Relaxed point defects in TiO2 (P42/mnm)

Each is one defect in a periodic cell, named by the atoms that it adds and removes. Nearby atoms may have rearranged, and its site needn't be the most stable one. Unless it was free, the lattice is the bulk crystal's, which may come from another functional.

One interstitial Si atom (O52SiTi26, charge +4), loosely relaxed in r2SCAN:
79
Lattice="9.1936 0 -2.9537 0 4.5968 -8.861 4.5968 9.1936 0" pbc="T T T"
Ti 6.892 6.995 -10.386
O 10.115 8.315 -10.355
O 10.152 12.908 -10.391
O 8.254 5.491 -10.285
O 8.294 10.08 -10.329
Ti 11.516 11.403 -10.289
Si 2.304 4.602 -8.863
Ti 4.967 4.571 -8.868
Ti 9.336 4.665 -8.873
O 1.388 6.027 -8.864
O 10.618 6.046 -8.865
O 5.995 6.067 -8.864
O 3.244 7.786 -8.859
O 7.835 7.816 -8.874
Ti 4.605 9.197 -8.858
O 5.971 10.612 -8.868
O 7.822 12.372 -8.864
O 12.459 12.357 -8.889
Ti 9.243 9.154 -8.83
O 10.603 10.608 -8.837
O 1.155 3.906 -7.605
O 3.466 5.299 -7.603
O 8.327 5.495 -7.441
Ti 6.956 6.959 -7.387
O 5.553 8.342 -7.385
O 10.14 8.311 -7.376
O 3.692 10.052 -7.37
O 8.3 10.059 -7.383
Ti 6.933 11.311 -7.357
Ti 11.616 11.489 -7.393
O 5.569 3.721 -7.345
Ti 2.308 7.058 -7.329
O 12.938 10.075 -7.34
Ti 9.125 4.592 -5.958
O 5.951 6.036 -5.961
O 3.212 3.162 -5.925
O 7.815 3.201 -5.9
Ti 4.533 4.562 -5.925
O 10.586 6.025 -5.913
O 3.274 7.77 -5.901
O 7.825 7.775 -5.905
Ti 4.641 9.163 -5.902
Ti 9.289 9.203 -5.858
O 5.959 10.638 -5.905
O 10.594 10.597 -5.92
O 5.471 3.726 -4.478
O 3.68 5.479 -4.454
Ti 6.87 6.882 -4.515
O 12.841 10.079 -4.476
Ti 2.314 2.302 -4.434
Ti 6.788 2.311 -4.425
O 0.936 3.725 -4.435
O 10.112 3.736 -4.439
O 8.269 5.49 -4.441
Ti 11.454 6.838 -4.431
O 5.538 8.319 -4.412
O 10.084 8.304 -4.378
O 8.279 10.075 -4.429
Ti 2.351 6.917 -4.349
O 3.258 3.161 -2.959
O 7.803 3.192 -2.981
Ti 4.576 4.637 -2.958
Ti 9.175 4.643 -2.996
O 5.939 6.03 -2.966
O 12.41 7.734 -2.951
O 7.793 7.756 -2.953
O 1.409 1.443 -2.941
O 5.951 1.444 -2.928
O 10.577 5.984 -2.943
O 3.264 7.764 -2.903
Ti 9.076 9.133 -2.945
Ti 4.686 9.239 -2.942
Ti 13.437 9.233 -2.947
Ti 2.291 2.482 -1.507
O 5.523 3.751 -1.49
O 3.662 5.459 -1.478
Ti 6.907 6.734 -1.539
O 3.463 0.697 -1.264
O 5.748 8.502 -1.26
